Relaxed structures: Fm-3m ZrO2(110) on Fm-3m SrO(100)

3 cells of ZrO2(110) on 4 of SrO(100), with [001] along [001]; the film is strained by +1.3% and −4.5% in the plane and +2.6% along its normal. The learned potential PET-MAD placed the film on the substrate, for up to three pairs of terminations. DFT then relaxed up to 6 Å on each side of the interface, with the rest of the substrate held and the rest of the film rigid, and the same atoms of each slab alone.

The interface (94 O, 28 Sr and 33 Zr atoms), relaxed in r2SCAN+rVV10:
155
Lattice="3.6408 3.6408 0 -7.2816 7.2816 0 0 0 50.4" pbc="T T F"
Sr 0 0 6.772
Sr -3.641 3.641 6.772
Sr 0 3.641 6.772
O -1.822 5.457 6.843
O 1.819 5.457 6.843
Sr -3.641 7.282 6.772
O -5.462 9.098 6.843
O -1.821 9.098 6.843
O -0.001 0.001 9.323
Sr -1.82 1.822 9.322
Sr 1.821 1.822 9.322
O -3.642 3.642 9.323
O -0.001 3.642 9.323
Sr -5.461 5.463 9.322
Sr -1.82 5.463 9.322
O -3.642 7.283 9.323
Sr 0 0 11.904
O -1.82 1.82 11.904
O 1.82 1.82 11.904
Sr -3.641 3.641 11.904
Sr 0 3.641 11.904
O -5.461 5.461 11.904
O -1.82 5.461 11.904
Sr -3.641 7.282 11.904
O 0 0 14.478
Sr -1.82 1.82 14.478
Sr 1.82 1.82 14.478
O -3.641 3.641 14.478
O 0 3.641 14.478
Sr -5.461 5.461 14.478
Sr -1.82 5.461 14.478
O -3.641 7.282 14.478
Sr 0 0 17.052
O -1.82 1.82 17.052
O 1.82 1.82 17.052
Sr -3.641 3.641 17.052
Sr 0 3.641 17.052
O -5.461 5.461 17.052
O -1.82 5.461 17.052
Sr -3.641 7.282 17.052
O -3.634 3.64 19.549
Sr -1.838 1.837 19.614
O 0.014 3.624 19.62
Sr -1.816 5.46 19.606
O -3.665 7.303 19.607
Sr -1.798 9.078 19.571
Sr 1.819 1.825 19.664
O -7.263 7.269 19.762
O -1.867 5.524 21.908
O 1.818 1.846 22.048
Sr -3.691 3.701 22.061
Sr -7.172 7.18 22.188
Sr 0.01 3.633 22.621
Sr -3.621 7.263 22.606
O -1.706 8.96 22.74
O 1.509 5.738 22.818
O -2.915 4.581 24.599
O -1.032 6.47 24.71
O -0.346 2.094 24.799
O -5.385 7.121 24.771
O -3.522 8.926 24.842
Zr -2.475 2.49 24.899
O 1.447 3.943 24.868
Zr -4.98 4.999 24.919
Zr -0.086 0.114 25.322
Zr -1.927 5.55 26.329
Zr 0.461 3.12 26.524
O -1.56 3.52 26.523
O -3.963 5.925 26.529
Zr -4.356 7.947 26.5
O 0.274 5.315 26.675
O -2.164 7.761 26.677
O 0.858 1.041 26.85
O 2.648 2.836 26.843
O -1.543 5.936 28.529
O 0.867 3.529 28.593
O -3.952 8.339 28.587
O -0.94 1.72 28.661
O -3.339 4.141 28.656
Zr 0.708 5.798 28.718
O -5.762 6.535 28.675
Zr -1.686 8.187 28.722
Zr 3.186 3.38 28.776
O 0.445 0.64 30.476
O 2.298 2.494 30.476
Zr 0.158 2.781 30.476
O -1.983 3.067 30.476
O -0.13 4.921 30.476
Zr -2.27 5.208 30.476
O -4.41 5.495 30.476
O -2.557 7.348 30.476
Zr -4.697 7.636 30.476
O -0.736 1.887 32.319
Zr 3.192 3.388 32.32
O 1.051 3.674 32.319
O -3.163 4.314 32.319
Zr 0.764 5.815 32.32
O -1.376 6.101 32.319
O -5.591 6.742 32.319
Zr -1.663 8.242 32.32
O -3.803 8.529 32.319
O 0.445 0.64 34.163
O 2.298 2.494 34.163
Zr 0.158 2.781 34.163
O -1.983 3.067 34.163
O -0.13 4.921 34.163
Zr -2.27 5.208 34.163
O -4.41 5.495 34.163
O -2.557 7.348 34.163
Zr -4.697 7.636 34.163
O -0.736 1.887 36.007
Zr 3.192 3.388 36.007
O 1.051 3.674 36.007
O -3.163 4.314 36.007
Zr 0.764 5.815 36.007
O -1.376 6.101 36.007
O -5.591 6.742 36.007
Zr -1.663 8.242 36.007
O -3.803 8.529 36.007
O 0.445 0.64 37.85
O 2.298 2.494 37.85
Zr 0.158 2.781 37.851
O -1.983 3.067 37.85
O -0.13 4.921 37.85
Zr -2.27 5.208 37.851
O -4.41 5.495 37.85
O -2.557 7.348 37.85
Zr -4.697 7.636 37.851
Zr 3.208 3.405 39.555
O 1.216 3.84 39.632
Zr 0.78 5.832 39.555
O -1.212 6.267 39.632
Zr -1.647 8.259 39.555
O -3.639 8.694 39.632
O -0.595 2.027 39.779
O -3.022 4.454 39.779
O -5.449 6.881 39.779
O -0.041 0.154 41.602
O -2.468 2.581 41.602
O -4.895 5.008 41.602
O 1.77 1.963 41.709
O -0.657 4.39 41.709
O -3.085 6.817 41.709
Zr -0.268 2.352 41.947
Zr -2.695 4.779 41.947
Zr -5.122 7.206 41.947
Zr 2.732 2.927 43.233
Zr 0.305 5.354 43.233
Zr -2.122 7.781 43.233
O -1.197 1.425 43.533
O -3.624 3.853 43.533
O -6.052 6.28 43.533
O 0.696 3.314 43.624
O -1.731 5.741 43.624
O -4.158 8.169 43.624

The strained slab of Fm-3m ZrO2(110) alone (66 O and 33 Zr atoms), relaxed in r2SCAN+rVV10:
99
Lattice="3.6408 3.6408 0 -7.2816 7.2816 0 0 0 32" pbc="T T F"
O -0.405 2.213 6.555
O 1.478 4.096 6.64
O -2.832 4.641 6.556
O -0.949 6.523 6.64
O -5.259 7.068 6.555
O -3.377 8.95 6.64
Zr -0.025 0.166 6.93
Zr -2.452 2.593 6.93
Zr -4.88 5.02 6.93
Zr 0.544 3.162 8.226
Zr -1.883 5.589 8.226
Zr -4.311 8.016 8.226
O 0.923 1.114 8.472
O -1.504 3.541 8.472
O -3.932 5.968 8.472
O 2.735 2.926 8.555
O 0.308 5.353 8.555
O -2.119 7.78 8.555
O 0.884 3.502 10.388
O -1.543 5.93 10.388
O -3.97 8.357 10.388
O -0.923 1.695 10.518
O -3.35 4.122 10.518
O -5.778 6.549 10.518
Zr 3.154 3.345 10.592
Zr 0.727 5.773 10.592
Zr -1.7 8.2 10.592
O 0.427 0.617 12.309
O 2.28 2.471 12.309
Zr 0.14 2.758 12.31
O -2.001 3.044 12.309
O -0.148 4.898 12.309
Zr -2.288 5.186 12.31
O -4.428 5.472 12.309
O -2.575 7.325 12.309
Zr -4.715 7.613 12.31
O -0.754 1.864 14.153
Zr 3.174 3.365 14.154
O 1.033 3.651 14.153
O -3.182 4.291 14.153
Zr 0.746 5.792 14.154
O -1.394 6.078 14.153
O -5.609 6.719 14.153
Zr -1.681 8.22 14.154
O -3.821 8.506 14.153
O 0.427 0.617 15.997
O 2.28 2.471 15.997
Zr 0.14 2.758 15.998
O -2.001 3.044 15.997
O -0.148 4.898 15.997
Zr -2.288 5.186 15.998
O -4.428 5.472 15.997
O -2.575 7.325 15.997
Zr -4.715 7.613 15.998
O -0.754 1.864 17.841
Zr 3.174 3.365 17.841
O 1.033 3.651 17.84
O -3.182 4.291 17.841
Zr 0.746 5.792 17.841
O -1.394 6.078 17.84
O -5.609 6.719 17.841
Zr -1.681 8.22 17.841
O -3.821 8.506 17.84
O 0.427 0.617 19.684
O 2.28 2.471 19.684
Zr 0.14 2.758 19.685
O -2.001 3.044 19.684
O -0.148 4.898 19.684
Zr -2.288 5.186 19.685
O -4.428 5.472 19.684
O -2.575 7.325 19.684
Zr -4.715 7.613 19.685
Zr 3.189 3.382 21.389
Zr 0.762 5.809 21.389
Zr -1.665 8.236 21.389
O 1.198 3.817 21.466
O -1.23 6.244 21.466
O -3.657 8.671 21.466
O -0.613 2.004 21.613
O -3.04 4.431 21.613
O -5.467 6.858 21.613
O -0.059 0.131 23.436
O -2.486 2.558 23.436
O -4.913 4.985 23.436
O 1.752 1.94 23.544
O -0.675 4.367 23.544
O -3.103 6.794 23.544
Zr -0.286 2.329 23.781
Zr -2.713 4.756 23.781
Zr -5.141 7.183 23.781
Zr 2.714 2.904 25.067
Zr 0.287 5.331 25.067
Zr -2.14 7.758 25.067
O -1.215 1.402 25.367
O -3.643 3.829 25.367
O -6.07 6.257 25.367
O 0.678 3.291 25.458
O -1.749 5.718 25.458
O -4.177 8.146 25.458
